Relaxed point defects in Zr5CN4 (R-3m)

Each is one defect in a periodic cell, named by the atoms that it adds and removes. Nearby atoms may have rearranged, and its site needn't be the most stable one. Unless it was free, the lattice is the bulk crystal's, which may come from another functional.

Cu in place of one Zr atom (C9CuN36Zr44), relaxed in r2SCAN:
90
Lattice="-3.2415 3.743 13.4819 -8.1038 -4.6787 13.4819 -1.6208 -0.9357 26.9638" pbc="T T T"
C -0.002 -0.001 0.002
N -3.245 -1.874 5.482
N -1.619 0.948 5.482
Zr -1.618 -0.934 6.764
N -4.816 -2.78 8.063
Zr -3.235 -1.868 9.451
Zr -1.625 0.916 9.452
N -4.86 -2.806 10.812
N -3.246 -0.001 10.814
Zr -6.484 -3.744 12.124
Zr -4.868 -0.937 12.117
Zr -1.623 -0.937 12.137
Zr -3.244 1.874 12.119
C -6.485 -1.873 13.483
C -3.243 -1.873 13.484
C -1.622 0.935 13.485
Zr -4.864 -2.808 14.833
Zr -3.242 0.002 14.851
N -6.485 -3.744 16.156
N -4.864 -0.933 16.153
N -1.628 -0.94 16.156
N -3.242 1.871 16.162
Zr -8.108 -4.681 17.542
Zr -6.471 -1.878 17.517
Zr -3.257 -1.88 17.518
Zr -4.86 0.943 17.541
N -8.06 -0.972 18.914
N -1.682 -0.971 18.915
N -6.486 -3.745 18.96
N -4.861 -0.931 18.957
N -3.23 1.867 18.964
Zr -8.138 -2.76 20.234
Zr -4.864 -2.808 20.204
Zr -6.514 -0.001 20.227
Zr -3.171 -0.002 20.226
N -8.101 -4.677 21.494
N -9.731 -1.938 21.537
N -6.493 -1.866 21.487
N -3.234 -1.867 21.487
N -4.865 0.93 21.492
Zr -6.479 -3.741 22.909
Zr -8.129 -0.928 22.896
Zr -4.865 -0.945 22.909
Zr -1.601 -0.925 22.889
Zr -3.261 1.877 22.934
N -8.103 -4.678 24.297
N -9.727 -1.88 24.294
N -6.487 -1.873 24.289
N -3.243 -1.872 24.287
N -4.866 0.932 24.296
Zr -8.104 -2.805 25.6
Zr -4.863 -2.808 25.609
Zr -6.487 -0.005 25.599
Zr -3.24 -0.004 25.601
C -6.484 -3.744 26.963
C -8.106 -0.937 26.965
C -4.862 -0.939 26.965
C -3.243 1.871 26.966
Zr -8.105 -4.679 28.324
Zr -9.727 -1.876 28.332
Zr -6.483 -1.876 28.329
Zr -3.243 -1.872 28.324
Zr -4.86 0.934 28.333
N -8.104 -2.802 29.637
N -4.86 -2.806 29.642
N -6.482 -0.003 29.635
N -3.242 0 29.644
Zr -9.705 -3.758 31.038
Zr -6.496 -3.75 31.022
Zr -8.103 -0.922 30.999
Zr -4.855 -0.938 31.023
N -8.113 -2.752 32.396
N -6.478 -0.002 32.439
Cu -7.751 -4.475 33.579
Zr -9.7 -1.925 33.716
Zr -6.499 -1.898 33.709
Zr -4.829 0.997 33.708
N -9.786 -3.715 35.019
N -8.104 -0.947 34.969
N -4.868 -0.935 34.974
Zr -8.11 -2.833 36.378
Zr -6.492 0.002 36.391
N -9.733 -3.741 37.776
N -8.107 -0.938 37.771
Zr -9.722 -1.873 39.082
C -6.486 0.002 40.447
Zr -9.73 -3.743 41.814
Zr -8.108 -0.934 41.811
N -9.72 -1.875 43.119
Zr -11.349 -2.782 44.52

Cu in place of one C atom (C8CuN36Zr45), relaxed in r2SCAN:
90
Lattice="-3.2415 3.743 13.4819 -8.1038 -4.6787 13.4819 -1.6208 -0.9357 26.9638" pbc="T T T"
Cu 0 0 0
N -3.236 -1.869 5.482
N -1.619 0.938 5.483
Zr -1.624 -0.938 6.748
Zr -3.242 -1.872 9.415
Zr -1.611 0.932 9.411
N -4.846 -2.798 10.775
N -3.243 -0.021 10.776
Zr -6.388 -3.688 12.022
Zr -3.242 1.763 12.021
Zr -4.871 -0.93 12.14
Zr -1.611 -0.93 12.138
C -6.48 -1.866 13.482
C -3.242 -1.872 13.489
C -4.865 0.93 13.482
C -1.618 0.932 13.482
Zr -4.869 -2.811 14.834
Zr -3.243 0.007 14.836
N -6.464 -3.732 16.188
N -4.856 -0.937 16.164
N -1.625 -0.938 16.165
N -3.24 1.851 16.187
Zr -8.104 -4.679 17.533
Zr -3.24 -1.87 17.539
Zr -6.471 -1.868 17.554
Zr -4.855 0.929 17.555
N -6.483 -3.743 18.962
N -8.101 -0.94 18.965
N -4.858 -0.937 18.959
N -1.624 -0.937 18.962
N -3.239 1.872 18.965
Zr -8.102 -2.807 20.222
Zr -4.862 -2.807 20.223
Zr -6.484 0.002 20.223
Zr -3.243 -0.001 20.224
N -8.101 -4.677 21.483
N -6.484 -1.876 21.487
N -3.242 -1.872 21.484
N -4.86 0.931 21.481
Zr -6.485 -3.744 22.907
Zr -8.101 -0.945 22.89
Zr -4.871 -0.944 22.892
Zr -1.62 -0.935 22.913
Zr -3.239 1.882 22.893
N -8.1 -4.676 24.281
N -9.708 -1.883 24.258
N -6.485 -1.878 24.282
N -3.26 -1.882 24.258
N -4.881 0.945 24.258
Zr -3.336 0.053 25.503
Zr -8.109 -2.802 25.609
Zr -4.855 -2.803 25.612
Zr -6.483 -0.01 25.622
C -6.483 -3.743 26.957
C -8.097 -0.936 26.963
C -4.869 -0.936 26.964
C -3.244 1.875 26.964
Zr -8.114 -4.684 28.307
Zr -6.483 -1.861 28.306
Zr -4.857 0.931 28.318
Zr -9.63 -1.925 28.425
Zr -3.337 -1.926 28.424
N -6.481 0.006 29.646
N -8.085 -2.817 29.669
N -4.879 -2.817 29.671
N -3.258 0.012 29.669
Zr -9.727 -3.753 31.035
Zr -6.482 -3.742 31.031
Zr -8.095 -0.927 31.036
Zr -4.865 -0.926 31.037
N -8.106 -2.803 32.447
N -6.482 0.004 32.441
Zr -8.1 -4.677 33.698
Zr -9.723 -1.87 33.704
Zr -6.482 -1.874 33.705
Zr -4.864 0.936 33.705
N -9.727 -3.744 34.962
N -6.488 -3.746 34.964
N -8.108 -0.934 34.968
N -4.865 -0.932 34.963
Zr -8.111 -2.8 36.372
Zr -6.495 -0.004 36.374
N -9.726 -3.723 37.74
N -8.11 -0.934 37.764
Zr -9.723 -1.878 39.091
Zr -8.095 -0.941 41.788
Zr -9.724 -3.635 41.907
N -9.724 -1.851 43.151
Zr -11.355 -2.804 44.517
N -11.347 -2.809 48.444

Cu in place of one N atom (C9CuN35Zr45), relaxed in r2SCAN:
90
Lattice="-3.2415 3.743 13.4819 -8.1038 -4.6787 13.4819 -1.6208 -0.9357 26.9638" pbc="T T T"
C -0.001 -0.001 0.012
N -3.231 -1.866 5.473
N -1.616 0.935 5.476
Zr -1.609 -0.929 6.741
Zr -3.242 -1.872 9.444
Zr -1.789 1.033 9.374
N -4.864 -2.808 10.8
N -3.283 0.012 10.808
Zr -6.491 -3.747 12.13
Zr -4.862 -0.926 12.13
Zr -3.239 1.87 12.132
Zr -1.696 -0.979 12.191
C -6.474 -1.876 13.507
C -3.25 -1.876 13.506
C -4.863 0.936 13.493
C -1.628 0.94 13.5
Zr -4.864 -2.808 14.848
Zr -3.242 0.007 14.851
N -6.483 -3.743 16.17
N -4.86 -0.935 16.173
N -1.622 -0.937 16.165
N -3.248 1.874 16.168
Zr -8.1 -4.676 17.535
Zr -6.483 -1.868 17.543
Zr -3.243 -1.872 17.544
Zr -4.864 0.935 17.539
N -4.861 -0.932 18.949
N -1.618 -0.934 18.945
N -6.487 -3.745 18.956
N -8.103 -0.944 18.951
N -3.24 1.876 18.958
Zr -8.102 -2.819 20.227
Zr -4.854 -2.802 20.2
Zr -6.483 0 20.211
Zr -3.241 -0.01 20.199
N -8.106 -4.68 21.493
N -3.242 -1.872 21.46
N -6.495 -1.844 21.467
N -4.892 0.932 21.467
Zr -6.317 -3.647 22.853
Zr -8.105 -0.938 22.923
Zr -4.85 -0.944 22.905
Zr -1.635 -0.944 22.905
Zr -3.242 1.677 22.856
Cu -8.105 -4.679 24.105
N -3.243 -1.872 24.293
N -9.756 -1.843 24.287
N -6.454 -1.843 24.287
N -4.873 0.893 24.289
Zr -4.866 -2.809 25.616
Zr -6.474 -0.005 25.612
Zr -3.241 0.003 25.614
Zr -8.103 -2.72 25.675
C -6.477 -3.739 26.982
C -8.104 -0.926 26.988
C -4.862 -0.936 26.975
C -3.241 1.863 26.982
Zr -8.105 -4.679 28.309
Zr -9.732 -1.876 28.335
Zr -6.479 -1.875 28.333
Zr -3.242 -1.872 28.321
Zr -4.856 0.932 28.333
N -8.104 -2.806 29.647
N -3.242 -0.007 29.65
N -4.854 -2.803 29.652
N -6.481 0.002 29.655
Zr -9.719 -3.743 31.021
Zr -6.482 -3.742 31.018
Zr -8.101 -0.938 31.025
Zr -4.864 -0.937 31.021
N -8.111 -2.802 32.433
N -6.479 0 32.431
Zr -8.102 -4.678 33.692
Zr -9.734 -1.865 33.709
Zr -6.483 -1.871 33.693
Zr -4.871 0.942 33.68
N -9.697 -3.748 34.946
N -8.086 -0.959 34.949
N -4.88 -0.96 34.949
N -6.482 -3.743 34.986
Zr -8.107 -2.807 36.405
Zr -6.484 0.015 36.387
N -9.715 -3.785 37.769
N -8.065 -0.925 37.769
Zr -9.648 -1.915 39.157
Zr -9.732 -3.747 41.817
Zr -8.104 -0.93 41.815
N -9.723 -1.872 43.129
Zr -11.342 -2.802 44.503
N -11.336 -2.781 48.428
